Relaxed structures: R-3m LiCoO2(10-14) on Fd-3m Ge(110)

3 cells of LiCoO2(10-14) on 2 of Ge(110), with [20-2-1] along [001]; the film is strained by +0.3% and −4.9% in the plane and +1.6% along its normal. The learned potential PET-MAD placed the film on the substrate, for up to three pairs of terminations. DFT then relaxed up to 6 Å on each side of the interface, with the rest of the substrate held and the rest of the film rigid, and the same atoms of each slab alone.

The interface (27 Co, 44 Ge, 4 H, 27 Li and 54 O atoms), relaxed in r2SCAN+rVV10:
156
Lattice="0 5.658 0 -8.0016 0 0 0 0 53.76" pbc="T T F"
H -7.991 1.942 6.998
H -3.99 1.942 6.998
H -6 5.136 6.994
H -1.999 5.136 6.994
Ge -7.998 2.852 8.239
Ge -3.997 2.852 8.239
Ge -5.997 4.229 8.239
Ge -1.997 4.229 8.239
Ge -5.998 0.001 10.211
Ge -1.997 0.001 10.211
Ge -7.998 1.418 10.211
Ge -3.997 1.418 10.211
Ge -8 2.829 12.213
Ge -3.999 2.829 12.213
Ge -5.999 4.246 12.213
Ge -1.998 4.246 12.213
Ge -6.001 0 14.214
Ge -2 0 14.214
Ge -4.001 1.415 14.214
Ge 0 1.415 14.214
Ge -4.001 2.829 16.214
Ge 0 2.829 16.214
Ge -6.001 4.244 16.214
Ge -2 4.244 16.214
Ge -6.001 0 18.215
Ge -2 0 18.215
Ge -4.001 1.415 18.215
Ge 0 1.415 18.215
Ge -4.001 2.829 20.215
Ge 0 2.829 20.215
Ge -6.001 4.244 20.215
Ge -2 4.244 20.215
Ge -6.001 0 22.215
Ge -2 0 22.215
Ge -4.001 1.415 22.215
Ge 0 1.415 22.215
Ge -4.004 2.816 24.215
Ge -0.002 2.884 24.171
Ge -5.971 4.251 24.237
Ge -2.036 4.25 24.237
Ge -0.003 1.315 26.017
Ge -5.966 0.047 26.231
Ge -2.043 0.052 26.226
Ge -4.006 1.489 26.269
Ge -0.013 2.639 27.968
Ge -6.151 4.125 28.11
Ge -1.87 4.132 28.104
Ge -4.005 2.926 28.25
O -1.413 4.359 29.948
O -6.621 4.36 29.95
Co -0.017 2.913 30.271
Li -0.017 0.169 30.448
Co -5.297 2.974 30.441
Co -2.738 2.971 30.437
O -4.017 4.344 30.517
Li -5.313 0.143 30.588
Li -2.722 0.143 30.586
O -6.671 1.665 30.594
O -1.364 1.665 30.594
O -4.018 1.668 30.743
O -5.386 2.997 32.41
O -2.649 2.997 32.414
O -0.017 3.022 32.363
Co -6.696 1.669 32.496
Co -1.34 1.669 32.496
Li -4.017 4.471 32.508
O -5.356 0.34 32.649
O -2.679 0.34 32.649
O -0.017 0.31 32.602
Co -4.018 1.681 32.573
Li -1.337 4.445 32.649
Li -6.699 4.445 32.65
O -6.692 1.602 34.44
O -1.343 1.601 34.441
Co -0.017 0.27 34.545
O -4.018 1.605 34.494
Co -5.354 0.274 34.56
Co -2.682 0.274 34.56
Li -5.351 3.087 34.58
Li -2.685 3.088 34.575
Li -0.018 3.076 34.559
O -6.686 4.593 34.66
O -4.018 4.599 34.663
O -1.35 4.593 34.66
O -5.352 0.208 36.473
O -2.685 0.208 36.473
O -0.017 0.208 36.473
Li -6.685 1.703 36.575
Li -4.018 1.703 36.575
Li -1.351 1.703 36.575
Co -6.685 4.532 36.575
Co -4.018 4.532 36.575
Co -1.351 4.532 36.575
O -5.352 3.198 36.677
O -2.684 3.198 36.677
O -0.017 3.198 36.677
O -6.685 4.469 38.494
O -4.018 4.469 38.494
O -1.351 4.469 38.494
Li -5.351 0.306 38.595
Li -2.684 0.306 38.595
Li -0.017 0.306 38.595
Co -5.352 3.135 38.596
Co -2.684 3.135 38.596
Co -0.017 3.135 38.596
O -6.685 1.801 38.697
O -4.018 1.801 38.697
O -1.351 1.801 38.697
O -5.352 3.072 40.514
O -2.685 3.072 40.514
O -0.017 3.072 40.514
Co -6.685 1.738 40.617
Co -4.018 1.738 40.617
Co -1.351 1.738 40.617
Li -6.685 4.567 40.616
Li -4.018 4.567 40.616
Li -1.351 4.567 40.616
O -5.352 0.404 40.718
O -2.684 0.404 40.718
O -0.017 0.404 40.718
O -6.685 1.675 42.535
O -4.018 1.675 42.535
O -1.351 1.675 42.535
Co -5.352 0.341 42.637
Co -2.684 0.341 42.637
Co -0.017 0.341 42.637
Li -5.351 3.17 42.637
Li -2.684 3.17 42.637
Li -0.017 3.17 42.637
O -6.685 4.665 42.739
O -4.018 4.665 42.739
O -1.351 4.665 42.739
O -5.351 0.28 44.548
O -2.684 0.28 44.548
O -0.017 0.28 44.548
Li -6.687 1.742 44.715
Li -4.019 1.742 44.715
Li -1.352 1.742 44.715
Co -6.685 4.619 44.673
Co -4.018 4.619 44.673
Co -1.351 4.619 44.673
O -5.352 3.303 44.81
O -2.684 3.303 44.81
O -0.017 3.303 44.81
Co -5.35 3.199 46.639
Co -2.683 3.199 46.639
Co -0.016 3.199 46.639
O -6.684 4.558 46.605
O -4.017 4.558 46.605
O -1.35 4.558 46.605
Li -5.35 0.445 46.766
Li -2.683 0.445 46.766
Li -0.015 0.445 46.766
O -6.684 1.928 46.759
O -4.016 1.928 46.759
O -1.349 1.928 46.759

The strained slab of R-3m LiCoO2(10-14) alone (27 Co, 27 Li and 54 O atoms), relaxed in r2SCAN+rVV10:
108
Lattice="0 5.658 0 -8.0016 0 0 0 0 30.24" pbc="T T F"
Li -5.354 0.208 6.986
Li -2.686 0.208 6.986
Li -0.019 0.208 6.986
O -6.687 4.381 6.957
O -4.02 4.381 6.957
O -1.353 4.381 6.957
O -6.687 1.756 7.13
O -4.02 1.756 7.13
O -1.353 1.756 7.13
Co -5.354 3.12 7.081
Co -2.687 3.12 7.081
Co -0.019 3.12 7.081
O -5.354 3.002 8.922
O -2.687 3.002 8.922
O -0.019 3.002 8.922
Co -6.687 1.685 9.046
Co -4.02 1.685 9.046
Co -1.353 1.685 9.046
Li -6.687 4.547 9.001
Li -4.02 4.548 8.999
Li -1.353 4.547 9
O -5.354 0.362 9.168
O -2.687 0.362 9.168
O -0.019 0.362 9.168
O -6.687 1.63 10.973
O -4.02 1.63 10.973
O -1.353 1.63 10.973
Co -5.354 0.296 11.078
Co -2.687 0.296 11.078
Co -0.019 0.296 11.078
Li -5.354 3.122 11.107
Li -2.687 3.122 11.107
Li -0.019 3.122 11.108
O -6.687 4.622 11.182
O -4.02 4.622 11.182
O -1.353 4.622 11.182
O -5.354 0.236 12.997
O -2.687 0.236 12.997
O -0.019 0.236 12.997
Li -6.687 1.73 13.099
Li -4.02 1.73 13.099
Li -1.353 1.73 13.099
Co -6.687 4.559 13.099
Co -4.02 4.559 13.099
Co -1.353 4.559 13.099
O -5.354 3.225 13.201
O -2.687 3.225 13.201
O -0.019 3.225 13.201
O -6.687 4.497 15.018
O -4.02 4.497 15.018
O -1.353 4.497 15.018
Li -5.353 0.334 15.12
Li -2.686 0.334 15.12
Li -0.019 0.334 15.12
Co -5.354 3.162 15.12
Co -2.686 3.162 15.12
Co -0.019 3.162 15.12
O -6.687 1.828 15.222
O -4.02 1.828 15.222
O -1.353 1.828 15.222
O -5.354 3.1 17.039
O -2.687 3.1 17.039
O -0.019 3.1 17.039
Co -6.687 1.765 17.141
Co -4.02 1.765 17.141
Co -1.353 1.765 17.141
Li -6.687 4.595 17.14
Li -4.02 4.595 17.14
Li -1.353 4.595 17.14
O -5.354 0.431 17.243
O -2.687 0.431 17.243
O -0.019 0.431 17.243
O -6.687 1.703 19.06
O -4.02 1.703 19.06
O -1.353 1.703 19.06
Co -5.354 0.368 19.162
Co -2.686 0.368 19.162
Co -0.019 0.368 19.162
Li -5.353 3.197 19.161
Li -2.686 3.197 19.161
Li -0.019 3.197 19.161
O -6.687 4.692 19.264
O -4.02 4.692 19.264
O -1.353 4.692 19.264
O -5.353 0.308 21.072
O -2.686 0.308 21.072
O -0.019 0.308 21.072
Li -6.689 1.77 21.239
Li -4.021 1.77 21.239
Li -1.354 1.77 21.239
Co -6.687 4.647 21.197
Co -4.02 4.647 21.197
Co -1.353 4.647 21.197
O -5.354 3.331 21.335
O -2.687 3.331 21.335
O -0.019 3.331 21.335
O -6.686 4.585 23.13
O -4.019 4.585 23.13
O -1.352 4.585 23.13
Co -5.352 3.226 23.163
Co -2.685 3.226 23.163
Co -0.018 3.226 23.163
Li -5.352 0.473 23.29
Li -2.684 0.473 23.29
Li -0.017 0.473 23.29
O -6.686 1.956 23.283
O -4.018 1.956 23.283
O -1.351 1.956 23.283
